Relaxed structures: P63/mmc Mg(10-10) on P-3m1 BaMg2As2(10-11)

7 cells of Mg(10-10) on 3 of BaMg2As2(10-11), with [1-21-6] along [1-10-1]; the film is strained by +2.3% and −1.7% in the plane and +0.1% along its normal. The learned potential PET-MAD placed the film on the substrate, for up to three pairs of terminations. DFT then relaxed up to 6 Å on each side of the interface, with the rest of the substrate held and the rest of the film rigid, and the same atoms of each slab alone.

The interface (As42Ba21Mg112), relaxed in r2SCAN+rVV10:
175
Lattice="-6.702 -8.6433 0 6.702 -8.6433 0 0 0 50.4" pbc="T T F"
Mg -0.002 -14.163 7.164
Mg -2.236 -5.52 7.164
Mg 2.232 -5.52 7.164
As -2.235 -12.881 7.557
As 2.233 -12.881 7.557
As -0.001 -4.238 7.557
Ba -4.47 -10.366 7.687
Ba -0.001 -10.366 7.687
Ba 4.467 -10.366 7.687
As -0.002 -16.6 8.026
As -2.236 -7.957 8.026
As 2.232 -7.957 8.026
Mg -4.469 -6.723 8.878
Mg -0.001 -6.723 8.878
Mg 4.467 -6.723 8.878
Mg -2.235 -12.44 10.225
Mg 2.233 -12.44 10.225
Mg -0.001 -3.797 10.225
As -4.47 -11.137 10.989
As -0.002 -11.137 10.989
As 4.466 -11.137 10.989
Ba -2.236 -8.67 11.256
Ba 2.232 -8.67 11.256
Ba -0.002 -0.027 11.256
As -4.469 -6.188 11.49
As -0.001 -6.188 11.49
As 4.467 -6.188 11.49
Mg 0 -13.543 12.242
Mg -2.234 -4.899 12.242
Mg 2.234 -4.899 12.242
Mg -4.468 -10.691 13.7
Mg 0 -10.691 13.7
Mg 4.468 -10.691 13.7
As -2.234 -9.4 14.496
As 2.234 -9.4 14.496
As 0 -0.756 14.496
Ba -4.468 -6.929 14.701
Ba 0 -6.929 14.701
Ba 4.468 -6.929 14.701
As 0 -13.102 14.907
As -2.234 -4.458 14.907
As 2.234 -4.458 14.907
Mg -2.234 -11.81 15.703
Mg 2.234 -11.81 15.703
Mg 0 -3.167 15.703
Mg -2.234 -8.959 17.16
Mg 2.234 -8.959 17.16
Mg 0 -0.316 17.16
As -4.468 -7.668 17.956
As 0 -7.668 17.956
As 4.468 -7.668 17.956
Ba 0 -13.84 18.161
Ba -2.234 -5.197 18.161
Ba 2.234 -5.197 18.161
As -2.234 -11.369 18.367
As 2.234 -11.369 18.367
As 0 -2.726 18.367
Mg -4.468 -10.078 19.163
Mg 0 -10.078 19.163
Mg 4.468 -10.078 19.163
Mg -4.468 -7.227 20.62
Mg 0 -7.227 20.62
Mg 4.468 -7.227 20.62
As 0 -14.579 21.416
As -2.234 -5.935 21.416
As 2.234 -5.935 21.416
Ba -2.234 -12.108 21.621
Ba 2.234 -12.108 21.621
Ba 0 -3.465 21.621
As -4.468 -9.637 21.827
As 0 -9.637 21.827
As 4.468 -9.637 21.827
Mg 0 -16.989 22.623
Mg -2.234 -8.346 22.623
Mg 2.234 -8.346 22.623
Mg 0 -14.138 24.08
Mg -2.234 -5.494 24.08
Mg 2.234 -5.494 24.08
As -2.248 -12.847 24.862
As 2.246 -12.825 24.874
As -0.003 -4.215 24.875
Ba -4.48 -10.376 25.102
Ba -0.012 -10.375 25.073
Ba 4.485 -10.356 25.081
As 0.029 -16.539 25.3
As -2.25 -7.925 25.295
As 2.222 -7.921 25.282
Mg 4.464 -6.649 26.017
Mg -4.433 -6.582 26.068
Mg -0.024 -6.648 26.054
Mg -2.291 -12.396 27.506
Mg 2.29 -12.308 27.526
Mg -0.015 -3.732 27.512
As -0.036 -11.103 28.279
As 4.532 -10.971 28.345
As -4.528 -11.17 28.44
Ba -2.321 -8.675 28.613
Ba 2.203 -8.632 28.553
Ba -6.605 -8.52 28.591
As 4.457 -6.192 28.636
As -0.071 -6.203 28.706
As -4.384 -6.052 28.742
Mg -0.013 -13.533 29.335
Mg 2.188 -5.031 29.462
Mg -2.158 -4.7 29.54
Mg -0.061 -10.752 30.996
Mg 4.86 -10.303 31.085
Mg 1.494 -2.457 31.182
Mg -0.408 -7.196 31.332
Mg 4.458 -7.005 31.333
Mg -3.759 -6.458 31.48
Mg -2.443 -12.481 31.681
Mg 2.079 -8.971 32.052
Mg 0.144 -14.026 32.225
Mg 2.614 -11.992 32.269
Mg -2.71 -9.296 32.344
Mg -6.091 -8.324 32.316
Mg -1.043 -4.281 32.446
Mg 1.869 -5.462 32.494
Mg 4.062 -8.978 34.2
Mg -1.883 -6.65 34.21
Mg 0.019 -1.831 34.25
Mg -3.815 -11.495 34.255
Mg 2.043 -14.025 34.402
Mg -0.838 -12.42 34.391
Mg 1.013 -7.667 34.408
Mg 1.583 -10.721 35.044
Mg -0.38 -15.771 35.089
Mg -4.291 -8.462 35.082
Mg 3.52 -5.869 35.053
Mg -1.372 -9.56 35.184
Mg 0.516 -4.723 35.192
Mg -2.37 -3.471 35.152
Mg 0.553 -13.337 36.984
Mg -2.319 -12.102 36.984
Mg 5.34 -9.633 36.984
Mg 2.468 -8.398 36.984
Mg -0.405 -7.163 36.984
Mg -3.277 -5.928 36.984
Mg 1.51 -2.224 36.984
Mg 2.946 -11.485 37.892
Mg 0.074 -10.25 37.892
Mg -2.798 -9.015 37.892
Mg -5.67 -7.781 37.892
Mg 4.861 -6.546 37.892
Mg 1.989 -5.311 37.892
Mg -0.883 -4.076 37.892
Mg 1.99 -13.953 39.74
Mg -0.882 -12.719 39.74
Mg -3.755 -11.484 39.74
Mg 3.905 -9.014 39.74
Mg 1.033 -7.78 39.74
Mg -1.84 -6.545 39.74
Mg 0.075 -1.606 39.74
Mg -0.406 -15.807 40.599
Mg 1.509 -10.868 40.599
Mg -1.363 -9.633 40.599
Mg -4.236 -8.398 40.599
Mg 3.424 -5.929 40.599
Mg 0.552 -4.694 40.599
Mg -2.321 -3.459 40.599
Mg 0.553 -13.338 42.521
Mg -2.319 -12.103 42.521
Mg 5.34 -9.633 42.521
Mg 2.468 -8.399 42.521
Mg -0.404 -7.164 42.521
Mg -3.277 -5.929 42.521
Mg 1.511 -2.225 42.521
Mg 2.947 -11.485 43.288
Mg 0.074 -10.25 43.288
Mg -2.798 -9.015 43.288
Mg -5.67 -7.781 43.288
Mg 4.861 -6.546 43.288
Mg 1.989 -5.311 43.288
Mg -0.883 -4.076 43.288

The strained slab of P63/mmc Mg(10-10) alone (Mg70), relaxed in r2SCAN+rVV10:
70
Lattice="-6.702 -8.6433 0 6.702 -8.6433 0 0 0 25.6" pbc="T T F"
Mg 0.547 -13.314 6.987
Mg -2.326 -12.079 6.987
Mg 5.334 -9.61 6.987
Mg 2.461 -8.375 6.987
Mg -0.411 -7.141 6.987
Mg -3.283 -5.906 6.987
Mg 1.504 -2.201 6.987
Mg 2.94 -11.463 7.71
Mg 0.068 -10.228 7.71
Mg -2.804 -8.993 7.71
Mg -5.677 -7.759 7.71
Mg 4.855 -6.524 7.71
Mg 1.983 -5.289 7.71
Mg -0.889 -4.054 7.71
Mg 1.981 -13.934 9.68
Mg -0.891 -12.699 9.68
Mg -3.763 -11.465 9.68
Mg 3.896 -8.995 9.68
Mg 1.024 -7.76 9.68
Mg -1.849 -6.526 9.68
Mg 0.066 -1.587 9.68
Mg -0.412 -15.787 10.504
Mg 1.502 -10.848 10.504
Mg -1.37 -9.613 10.504
Mg -4.242 -8.378 10.504
Mg 3.417 -5.909 10.504
Mg 0.545 -4.674 10.504
Mg -2.327 -3.439 10.504
Mg 0.544 -13.317 12.345
Mg -2.328 -12.083 12.345
Mg 5.331 -9.613 12.345
Mg 2.459 -8.378 12.345
Mg -0.413 -7.144 12.345
Mg -3.286 -5.909 12.345
Mg 1.502 -2.204 12.345
Mg 2.938 -11.465 13.253
Mg 0.065 -10.23 13.253
Mg -2.807 -8.996 13.253
Mg -5.679 -7.761 13.253
Mg 4.853 -6.526 13.253
Mg 1.98 -5.291 13.253
Mg -0.892 -4.057 13.253
Mg 1.981 -13.934 15.101
Mg -0.891 -12.699 15.101
Mg -3.763 -11.464 15.101
Mg 3.896 -8.995 15.101
Mg 1.024 -7.76 15.101
Mg -1.848 -6.525 15.101
Mg 0.066 -1.586 15.101
Mg -0.415 -15.787 15.96
Mg 1.5 -10.848 15.96
Mg -1.372 -9.613 15.96
Mg -4.244 -8.379 15.96
Mg 3.415 -5.909 15.96
Mg 0.543 -4.674 15.96
Mg -2.329 -3.44 15.96
Mg 0.545 -13.318 17.883
Mg -2.328 -12.083 17.883
Mg 5.332 -9.614 17.883
Mg 2.459 -8.379 17.883
Mg -0.413 -7.144 17.883
Mg -3.285 -5.91 17.883
Mg 1.502 -2.205 17.883
Mg 2.938 -11.465 18.649
Mg 0.065 -10.23 18.649
Mg -2.807 -8.996 18.649
Mg -5.679 -7.761 18.649
Mg 4.853 -6.526 18.649
Mg 1.98 -5.291 18.649
Mg -0.892 -4.057 18.649
